Relaxed structures from a DFT study of one Ta atom on free-standing monolayer 1H-NbS2 with one S vacancy in the upper face

They can include metastable forms and reference structures, such as a clean host or a free molecule. Learned potentials proposed many of the starting structures, and made any amorphous part.

A slab (Nb16S31), relaxed in rev-vdW-DF2:
47
Lattice="13.3287 0 0 -6.6643 11.543 0 0 0 17" pbc="T T F"
S 8.302 3.23 6.493
S -1.647 3.069 6.689
S -0.116 11.303 6.71
S 1.694 2.917 6.875
S 4.98 2.864 6.852
S -3.412 6.003 6.937
S -3.256 11.527 6.908
S 0.051 5.831 6.982
S 3.311 5.817 7.026
S 6.621 5.942 6.969
S -1.688 8.671 7.042
S 1.811 8.728 7.236
S 8.172 8.833 7.231
S 4.981 8.743 7.37
S 10.122 0.121 7.724
Nb 8.023 1.266 7.715
S 13.222 0.167 7.98
Nb 10.111 3.945 8.23
Nb 1.905 1.064 8.435
Nb -0.082 3.813 8.41
Nb 6.618 3.924 8.365
Nb 5.083 0.98 8.452
Nb 3.409 3.848 8.502
Nb -1.644 6.711 8.541
Nb 1.661 6.679 8.648
Nb 8.268 6.78 8.615
Nb -0.004 9.605 8.605
Nb -3.331 9.659 8.631
Nb 4.972 6.652 8.674
Nb 3.373 9.475 9.109
Nb 6.535 9.519 9.051
S 8.326 2.865 9.677
S 7.115 0.093 9.856
Nb 9.947 1.073 9.858
S 5.06 2.849 10.018
S 11.539 2.804 9.979
S 1.623 2.864 10.014
S 9.983 5.678 10.018
S 3.441 0.067 10.106
S -0.046 5.639 10.093
S 6.703 5.64 10.129
S -1.65 8.622 10.149
S 3.284 5.626 10.178
S 1.557 8.55 10.337
S -4.915 8.648 10.319
S 4.995 8.205 10.507
S 4.861 10.977 10.507
